Relaxed structures: amorphous Ti79Hf21 oxide

A learned potential made each cell by melting and quenching, and DFT then relaxed it at 0 K.

A cell of the glass, with its volume free (Hf7O66Ti26), relaxed in r2SCAN+rVV10:
99
Lattice="10.376 0 0 0 10.376 0 0 0 10.376" pbc="T T T"
Hf 4.217 6.807 0.071
O 5.326 4.992 0.318
O 4.112 8.932 0.358
Ti 2.209 9.128 0.388
O 3.895 2.387 0.508
Hf 7.34 4.059 0.645
Ti 0.984 4.755 0.593
O 5.969 0.605 0.796
O 1.147 2.99 0.775
Hf 8.161 7.137 0.849
O 7.697 9.175 0.913
O 2.562 5.592 0.981
O 2.074 0.55 1.321
O 9.896 5.405 1.48
Ti 7.962 0.675 1.737
O 1.913 8.113 1.844
Ti 4.981 1.776 1.993
O 8.221 2.63 1.965
O 7.304 5.648 2.042
O 4.589 6.938 2.055
O 5.924 3.302 2.334
O 9.45 0.008 2.522
O 9.273 7.632 2.615
Ti 2.878 6.58 2.792
Ti 2.245 0.892 3.091
O 6.634 0.963 3.145
O 3.46 2.441 3.078
Ti 5.715 5.754 3.139
O 4.176 0.243 3.217
O 3.994 5.065 3.486
O 1.463 5.222 3.547
Hf 9.923 5.83 3.509
Ti 10.088 9.036 3.58
Ti 7.479 2.929 3.742
O 1.081 2.245 3.75
O 1.456 9.857 4.034
O 9.27 3.938 4.102
O 3.157 7.468 4.243
Hf 2.673 3.749 4.306
O 6.139 7.015 4.292
O 6.708 4.584 4.458
Ti 5.319 0.471 4.704
O 8.581 1.696 4.748
O 0.47 7.487 4.7
O 6.114 2.255 5.035
O 8.716 6.338 5.077
O 9.091 9.305 5.081
Ti 10.222 2.636 5.201
Hf 2.233 8.563 5.58
Ti 7.013 5.945 5.718
O 4.353 9.305 5.708
O 4.053 4.022 5.826
O 6.67 10.03 5.779
O 4.108 1.351 5.936
O 1.682 2.897 5.968
Ti 8.426 0.483 6.218
Ti 9.384 7.69 6.237
O 10.28 1.022 6.265
Ti 5.254 2.71 6.593
O 5.366 6.585 6.648
Ti 5.773 8.449 6.624
O 7.546 7.765 6.717
O 2.249 10.297 6.756
O 9.903 3.657 6.924
O 1.976 5.137 6.962
O 2.962 7.27 6.974
O 7.512 4.84 7.103
Ti 3.903 5.489 7.088
O 0.688 8.415 7.061
O 7.593 1.791 7.26
O 9.74 6.374 7.521
Ti 3.954 0.177 7.626
Ti 1.24 3.499 7.639
Ti 0.752 0.137 7.837
O 9.229 9.91 7.78
O 5.234 4.091 7.877
O 5.181 1.489 8.111
Hf 1.327 6.721 8.132
O 5.007 9.067 8.204
Ti 8.829 4.747 8.289
O 0.834 1.844 8.595
O 2.81 3.189 8.847
O 3.649 5.596 8.907
O 7.127 10.053 8.945
Ti 7.293 1.635 9.047
O 2.897 0.289 9.15
O 0.591 4.921 9.153
O 8.476 3.23 9.365
Ti 4.526 3.757 9.586
Ti 9.03 9.576 9.639
O 2.243 7.639 9.653
O 0.554 9.872 9.694
O 8.062 5.593 9.837
O 9.445 7.834 9.878
O 6.176 2.812 9.956
Ti 2.185 1.868 10.111
Ti 5.937 9.349 10.204
O 6.206 7.495 10.276
O 8.631 0.978 10.366

A cell of the glass, with its volume free (Hf7O68Ti27), relaxed in r2SCAN+rVV10:
102
Lattice="10.5564 0 0 0 10.5564 0 0 0 10.5564" pbc="T T T"
O 0.04 0.094 0.056
Ti 4.28 4.49 0.185
O 6.267 8.575 0.197
O 7.542 0.441 0.3
O 2.642 0.621 0.419
O 5.001 1.293 0.466
O 10.046 5.159 0.528
Ti 7.864 9.282 0.487
O 2.44 4.406 0.65
O 5.413 5.968 0.658
Ti 6.836 2.061 0.826
O 9.571 8.116 0.862
O 0.393 2.531 1.042
O 5.657 3.589 1.066
O 1.479 6.764 1.153
Ti 2.695 8.259 1.431
Ti 0.916 0.832 1.52
Ti 3.841 0.776 1.938
O 7.771 6.366 1.908
O 1.195 9.26 1.98
O 7.981 3.95 2.063
Ti 6.486 5.104 2.053
Ti 9.219 5.251 2.212
Ti 2.149 5.513 2.36
O 8.115 9.26 2.401
O 3.827 9.574 2.379
O 7.152 1.607 2.579
O 3.903 4.747 2.553
Ti 10.062 8.759 2.601
O 10.169 0.328 2.849
O 2.293 1.196 2.804
O 0.491 4.69 2.819
O 3.312 7.203 2.767
O 10.002 6.988 3.192
O 4.642 1.8 3.372
O 5.785 9.947 3.839
O 6.119 5.281 3.88
Ti 7.432 9.279 4.099
Ti 6.36 1.456 4.17
O 9.616 2.645 4.328
Ti 4.294 5.297 4.269
O 2.229 5.524 4.342
O 1.711 2.912 4.44
Hf 3.888 8.912 4.393
Ti 9.65 0.901 4.502
O 8.821 5.179 4.473
O 9.468 8.943 4.533
Ti 0.351 3.937 4.578
O 1.819 8.374 4.741
O 7.227 7.596 4.775
O 7.87 0.424 4.926
Ti 9.171 7.057 4.936
Hf 3.31 1.89 4.961
O 6.924 3.027 4.999
O 4.24 7.012 5.207
O 4.166 3.83 5.308
O 2.848 10.485 5.329
Ti 7.339 4.586 5.614
Ti 1.99 6.769 5.704
O 0.383 0.761 5.803
O 5.192 1.247 5.831
O 0.189 6.391 5.98
O 4.979 9.188 6.08
Ti 1.349 9.684 6.271
O 0.42 3.847 6.483
O 5.792 5.249 6.649
O 8.379 6.528 6.643
Hf 5.88 7.427 6.713
O 2.887 2.5 6.951
Ti 5.757 0.11 7.13
O 2.765 5.646 7.053
O 2.118 8.146 7.112
O 7.139 9.111 7.11
O 8.295 3.939 7.172
O 10.103 8.944 7.177
Hf 4.082 4.207 7.411
Hf 0.914 2.164 7.613
Hf 9.913 5.24 7.633
O 7.045 1.31 7.766
O 1.531 0.069 7.942
Ti 8.559 8.187 7.872
O 4.501 7.731 8.14
O 9.753 1.121 8.24
O 4.478 0.312 8.432
Ti 8.33 2.384 8.397
O 6.803 7.058 8.599
O 10.182 3.516 8.83
Hf 2.59 7.094 8.751
O 9.312 6.698 8.956
Ti 10.552 10.003 8.979
O 1.057 5.669 9.062
O 4.435 3.148 9.24
O 4.099 5.532 9.175
O 1.906 2.528 9.339
O 8.761 9.267 9.329
O 1.002 8.288 9.524
Ti 3.705 1.431 9.593
Ti 5.446 7.261 9.768
O 7.73 2.903 9.983
Ti 10.518 6.917 10.338
Ti 0.787 3.756 10.355
O 3.561 7.907 10.416

A cell of the glass, with its volume free (Hf7O66Ti26), relaxed in r2SCAN+rVV10:
99
Lattice="10.3844 0 0 0 10.3844 0 0 0 10.3844" pbc="T T T"
O 4.674 8.684 0.007
O 6.526 1.651 0.177
O 1.754 10.281 0.262
Ti 5.531 10.299 0.378
O 6.614 6.92 0.731
O 2.615 7.681 0.805
Ti 9.566 6.506 0.945
Ti 2.784 1.344 1.012
O 0.934 2.52 0.978
Hf 4.572 6.867 0.976
O 6.158 4.238 1.091
O 8.605 4.906 1.099
O 9.723 0.357 1.178
Ti 7.397 2.889 1.221
O 3.431 5.094 1.203
O 0.026 8.221 1.197
Hf 1.656 4.224 1.816
O 4.135 0.473 1.866
O 0.676 5.994 1.911
Ti 7.138 5.812 1.983
O 6.462 10.045 2.015
Ti 1.594 7.718 2.31
Ti 10.322 1.615 2.425
O 3.183 2.934 2.413
Ti 4.829 3.782 2.53
O 1.631 0.874 2.638
O 8.378 1.958 2.644
O 8.494 7.052 2.571
O 6.002 2.426 2.659
O 5.313 5.79 2.659
O 4.742 8.098 2.706
O 2.555 9.126 3.05
O 0.187 3.588 3.128
Ti 7.162 0.631 3.327
Ti 4.263 9.801 3.544
O 7.812 4.659 3.673
O 2.565 6.596 3.669
O 0.314 8.581 3.781
O 8.101 9.692 4.134
Ti 4.619 6.876 4.199
O 0.027 1.087 4.301
Ti 9.524 4.469 4.346
Ti 1.432 10.109 4.278
O 4.831 4.292 4.432
Hf 8.947 7.936 4.377
O 5.73 0.607 4.586
O 10.28 6.114 4.632
O 3.118 0.149 4.938
O 6.377 6.621 4.865
O 4.547 8.563 4.972
Ti 6.608 4.795 5.237
O 2.06 4.572 5.42
Ti 1.723 6.348 5.448
O 7.079 2.878 5.568
O 9.694 3.183 5.64
O 2.125 8.292 5.888
O 3.783 6.279 6.023
Ti 3.761 4.251 6.093
Ti 0.177 1.555 6.191
O 0.312 10.057 6.209
Ti 6.028 1.448 6.254
O 8.244 5.152 6.258
O 1.821 1.984 6.446
O 4.448 2.553 6.475
O 8.955 7.956 6.494
Ti 3.915 9.231 6.664
O 5.606 4.841 6.837
O 7.383 0.341 7.008
O 5.737 8.48 7.04
Ti 8.354 3.383 7.082
O 0.631 6.666 7.106
O 4.711 0.4 7.272
Ti 0.954 8.679 7.262
Hf 5.257 6.617 7.724
O 9.449 1.94 7.772
Ti 9.22 6.209 7.795
Hf 7.561 8.822 7.759
O 2.427 10.073 7.796
O 3.074 4.054 7.882
Hf 3.184 1.733 8.002
O 6.97 2.644 8.042
O 3.621 7.996 8.108
O 7.27 6.797 8.159
O 9.514 4.418 8.301
O 1.323 2.018 8.933
O 9.215 9.804 8.892
Hf 7.905 1.149 9.041
O 1.144 8.464 9.104
O 6.765 9.823 9.444
Ti 0.135 3.128 9.512
O 4.508 5.897 9.455
O 9.48 6.79 9.499
Ti 3.189 4.512 9.645
Ti 2.946 9.111 9.561
O 3.891 0.512 9.751
O 3.533 2.812 10.124
O 1.331 4.577 10.099
O 8.874 2.524 10.287
Ti 0.019 9.58 10.354
